Relaxed point defects in La4ZnSe3 (I4/mmm)

Each is one defect in a periodic cell, named by the atoms that it adds and removes. Nearby atoms may have rearranged, and its site needn't be the most stable one. Unless it was free, the lattice is the bulk crystal's, which may come from another functional.

One Zn vacancy (La24Se18Zn5), relaxed in r2SCAN+rVV10:
47
Lattice="3.0564 -9.1693 -6.1245 3.0564 9.1693 -6.1245 12.2258 24.4515 0" pbc="T T T"
Se 6.112 3.036 -9.2
La 6.116 6.107 -9.166
Se 9.174 6.114 -9.188
La 9.165 9.17 -9.222
Se 9.168 12.225 -9.189
La 12.223 12.223 -9.159
Se 12.247 15.282 -9.172
La 12.218 18.342 -9.163
Se 15.278 18.319 -9.175
La 15.282 21.389 -9.207
Se 15.302 24.451 -9.196
La 6.113 0 -9.127
La 3.058 -6.1 -6.124
Zn 3.063 -3.072 -6.125
La 3.056 0 -6.125
Se 6.116 0 -6.142
La 6.103 3.066 -6.124
Se 6.093 6.128 -6.126
La 9.158 6.121 -6.128
La 6.127 9.167 -6.129
Zn 9.147 9.169 -6.126
La 12.228 9.177 -6.127
Se 6.103 12.21 -6.127
La 9.169 12.226 -6.125
Se 12.236 12.241 -6.122
La 6.111 15.274 -6.122
Zn 9.192 15.283 -6.123
La 12.212 15.284 -6.12
La 9.181 18.331 -6.121
Se 12.245 18.323 -6.123
La 12.236 21.386 -6.125
Se 12.223 24.452 -6.107
Zn 15.275 27.523 -6.124
La 15.28 30.551 -6.125
Se 3.036 0 -3.053
Se 3.061 6.132 -3.075
La 6.121 6.109 -3.086
Se 6.091 9.17 -3.077
La 6.116 12.229 -3.09
Se 9.171 12.226 -3.06
Se 9.165 18.338 -3.061
La 12.222 18.344 -3.083
La 12.226 24.451 -3.122
La 3.056 3.062 -3.042
La 9.174 15.282 -3.027
Se 12.226 21.416 -3.049
Zn 6.113 12.226 0

One Se vacancy (La24Se17Zn6), relaxed in r2SCAN+rVV10:
47
Lattice="3.0564 -9.1693 -6.1245 3.0564 9.1693 -6.1245 12.2258 24.4515 0" pbc="T T T"
Zn 6.114 0.002 -12.189
La 9.169 9.168 -9.251
Se 6.116 3.059 -9.179
La 6.117 6.125 -9.157
Se 9.166 6.11 -9.195
Se 9.17 12.227 -9.196
La 12.221 12.218 -9.159
Se 12.223 15.28 -9.185
La 12.229 18.337 -9.187
Se 15.285 18.341 -9.189
La 15.287 21.403 -9.215
Se 15.282 24.451 -9.179
La 6.113 0.001 -9.123
Zn 9.168 9.167 -6.185
Zn 3.066 -3.046 -6.123
Zn 3.066 3.048 -6.126
Zn 9.159 3.046 -6.126
La 6.113 3.069 -6.127
La 3.059 6.112 -6.118
Se 6.117 6.097 -6.124
La 9.175 6.113 -6.129
La 6.113 9.169 -6.125
Se 6.109 12.242 -6.125
La 9.167 12.227 -6.131
Se 12.226 12.226 -6.125
La 6.113 15.27 -6.122
Zn 9.16 15.291 -6.123
La 12.22 15.285 -6.12
La 9.182 18.332 -6.125
Se 12.21 18.342 -6.138
La 15.277 18.338 -6.12
La 12.226 21.395 -6.125
Se 12.241 24.448 -6.111
La 15.269 24.458 -6.124
La 12.231 27.505 -6.13
Se 3.056 0 -3.067
Se 3.055 6.112 -3.053
La 6.107 6.125 -3.092
Se 6.113 9.169 -3.057
La 6.108 12.214 -3.092
Se 9.169 12.227 -3.065
Se 9.169 18.339 -3.07
La 12.236 18.329 -3.098
Se 12.226 21.394 -3.059
La 12.222 24.453 -3.062
La 3.063 3.045 -3.033
La 9.159 15.292 -3.027
